Relaxed point defects in RbLiHg2Se2S2Ba2F2 (C2/m)

Each is one defect in a periodic cell, named by the atoms that it adds and removes. Nearby atoms may have rearranged, and its site needn't be the most stable one. Unless it was free, the lattice is the bulk crystal's, which may come from another functional.

One S vacancy (Ba16F16Hg16Li8Rb8S15Se16, charge +2), loosely relaxed in r2SCAN+rVV10:
95
Lattice="12.0474 0 -0.0776 5.82 0 12.0136 2.91 -16.0889 6.0068" pbc="T T T"
Se 7.478 -1.929 1.417
Rb 10.472 -0.142 1.425
Se 1.448 -1.922 1.463
Rb 4.456 -0.013 1.529
F 11.998 -7.967 2.931
Hg 12.012 -3.416 2.944
F 6.014 -7.977 2.952
Hg 5.986 -3.404 2.971
Ba 7.446 -9.544 4.449
Ba 13.471 -9.525 4.401
Ba 4.43 -6.436 4.439
Ba 10.447 -6.437 4.447
Rb 7.428 -0.043 4.423
Rb 13.53 -0.022 4.385
S 4.38 -10.98 4.535
S 10.378 -10.983 4.517
S 7.374 -5.062 4.548
S 13.4 -5.071 4.509
Se 4.472 -1.926 4.515
Se 10.501 -1.924 4.479
Hg 11.883 -12.711 5.811
Li 2.944 -12.603 5.92
F 11.955 -8.053 5.936
F 5.927 -8.039 5.95
Li 11.95 -3.427 5.949
Hg 14.949 -3.41 5.923
Hg 5.904 -12.669 5.997
Li 8.898 -12.643 6.016
F 2.929 -7.987 5.976
F 8.929 -7.99 5.95
Li 5.924 -3.442 5.979
Hg 8.933 -3.404 5.956
S 13.491 -10.906 7.314
S 7.476 -10.988 7.404
Ba 4.429 -9.533 7.406
Ba 10.423 -9.537 7.442
S 4.479 -5.084 7.413
S 10.515 -5.054 7.376
Se 13.398 -1.914 7.411
Se 10.42 -14.122 7.466
Ba 7.424 -6.469 7.489
Ba 13.466 -6.48 7.452
Se 7.366 -1.942 7.457
Rb 4.393 -0.152 7.542
Se 4.307 -14.02 7.577
Rb 10.325 -0.116 7.552
Hg 14.282 -12.845 8.639
F 11.885 -7.973 8.948
Hg 8.879 -12.665 8.981
F 14.952 -8.173 8.955
F 5.86 -8.077 9.007
F 8.907 -8.048 8.975
Hg 5.877 -3.437 9.004
Hg 11.919 -3.408 8.96
Ba 13.283 -9.531 10.421
Ba 16.374 -6.479 10.409
Ba 10.349 -6.415 10.446
Se 13.392 -14.252 10.537
Se 7.234 -13.983 10.548
Ba 7.434 -9.537 10.47
S 13.316 -5.085 10.528
Se 10.402 -1.942 10.521
Se 16.428 -1.938 10.465
Rb 13.408 -0.061 10.465
Rb 7.376 -0.028 10.506
S 10.312 -10.992 10.555
S 7.264 -5.09 10.58
Hg 11.792 -12.67 11.947
Li 8.898 -12.611 11.941
F 14.901 -8.111 11.91
Hg 14.861 -3.423 11.944
F 5.797 -8.165 11.96
F 8.865 -7.996 11.979
F 11.865 -8.032 11.951
Li 5.827 -3.45 12.009
Hg 8.836 -3.408 12.014
Li 11.854 -3.439 11.979
Li 14.636 -12.942 12.19
Hg 18.154 -12.849 12.565
S 13.542 -11.081 13.261
S 16.437 -5.085 13.349
Se 10.265 -14.194 13.414
S 7.43 -10.909 13.442
S 10.418 -5.071 13.393
Se 16.26 -14.239 13.476
Ba 10.387 -9.526 13.492
Ba 16.376 -9.539 13.524
Ba 7.326 -6.477 13.499
Ba 13.384 -6.463 13.461
Hg 8.929 -12.688 15.03
F 8.799 -8.067 14.977
F 14.827 -8.069 14.96
Hg 14.812 -12.675 15.071
Se 19.348 -14.135 16.424
Se 13.278 -14.167 16.545

One S vacancy (Ba16F16Hg16Li8Rb8S15Se16), loosely relaxed in r2SCAN+rVV10:
95
Lattice="12.0474 0 -0.0776 5.82 0 12.0136 2.91 -16.0889 6.0068" pbc="T T T"
Se 1.431 -1.911 1.435
Se 7.465 -1.912 1.406
Hg 5.979 -3.416 2.942
Hg 11.99 -3.403 2.911
Ba 7.427 -9.597 4.435
Ba 13.423 -9.564 4.378
Ba 4.413 -6.484 4.414
Ba 10.403 -6.461 4.396
S 4.375 -10.993 4.538
S 10.358 -11.028 4.524
S 7.349 -5.067 4.531
S 13.364 -5.07 4.483
Se 4.455 -1.94 4.497
Se 10.479 -1.912 4.47
F 5.9 -8.059 5.937
F 2.909 -7.98 5.941
F 8.899 -7.986 5.926
F 11.893 -8.007 5.879
Li 11.931 -3.447 5.932
Hg 14.928 -3.42 5.902
Hg 5.913 -12.775 6.041
Li 8.927 -12.638 5.967
Li 5.903 -3.45 5.962
Hg 8.912 -3.41 5.962
Li 14.858 -12.529 6.099
Hg 12.02 -12.635 6.159
S 13.438 -10.83 7.248
Se 10.335 -14.186 7.414
S 7.486 -11.009 7.385
Ba 4.38 -9.597 7.393
Ba 10.414 -9.559 7.42
Ba 13.43 -6.561 7.44
S 4.45 -5.096 7.395
S 10.488 -5.078 7.358
Se 7.34 -1.94 7.45
Se 13.379 -1.933 7.403
Rb 7.294 -16.062 7.537
Rb 13.436 -15.983 7.539
Ba 7.388 -6.511 7.475
Rb 10.344 -0.026 7.487
Rb 4.346 -0.031 7.551
Se 4.264 -13.773 7.755
F 14.905 -8.198 8.931
Hg 11.874 -3.427 8.943
Hg 8.877 -12.681 8.991
F 5.83 -8.076 8.975
F 8.858 -8.071 8.963
F 11.896 -8.049 8.964
Hg 5.81 -3.435 8.983
Hg 16.301 -12.066 9.874
Se 13.618 -13.589 10.158
Rb 10.398 -16.086 10.423
Rb 16.354 -16.063 10.406
Ba 13.308 -9.81 10.351
Ba 10.353 -6.532 10.446
Ba 16.328 -6.544 10.392
Ba 7.358 -9.615 10.451
S 13.289 -5.082 10.512
Se 10.392 -1.93 10.504
Se 16.414 -1.917 10.476
Rb 13.418 -0.003 10.454
Se 7.345 -14.156 10.569
S 10.228 -11.045 10.566
S 7.236 -5.095 10.559
Hg 11.879 -12.94 11.9
F 11.86 -8.156 11.905
F 14.862 -8.172 11.862
F 17.826 -8.152 11.88
Li 17.85 -3.456 11.912
Hg 14.845 -3.414 11.949
Li 8.849 -12.636 11.984
F 8.829 -8.047 11.965
Hg 8.81 -3.425 11.958
Li 11.841 -3.448 11.959
Li 14.721 -12.772 12.174
Hg 17.923 -12.691 12.185
S 16.411 -5.088 13.326
S 13.449 -11.053 13.381
S 7.393 -11.003 13.431
Ba 13.346 -6.573 13.39
S 10.398 -5.081 13.363
Se 10.244 -14.18 13.454
Se 16.253 -14.227 13.477
Ba 10.358 -9.631 13.472
Ba 16.342 -9.623 13.476
Ba 7.301 -6.53 13.468
F 8.785 -8.084 14.946
F 14.803 -8.088 14.927
F 11.796 -8.009 14.938
F 17.77 -7.986 14.897
Hg 8.852 -12.692 15.114
Hg 14.801 -12.66 15.051
Rb 10.272 -16.078 16.502
Se 13.269 -14.197 16.518
Se 19.337 -14.14 16.54
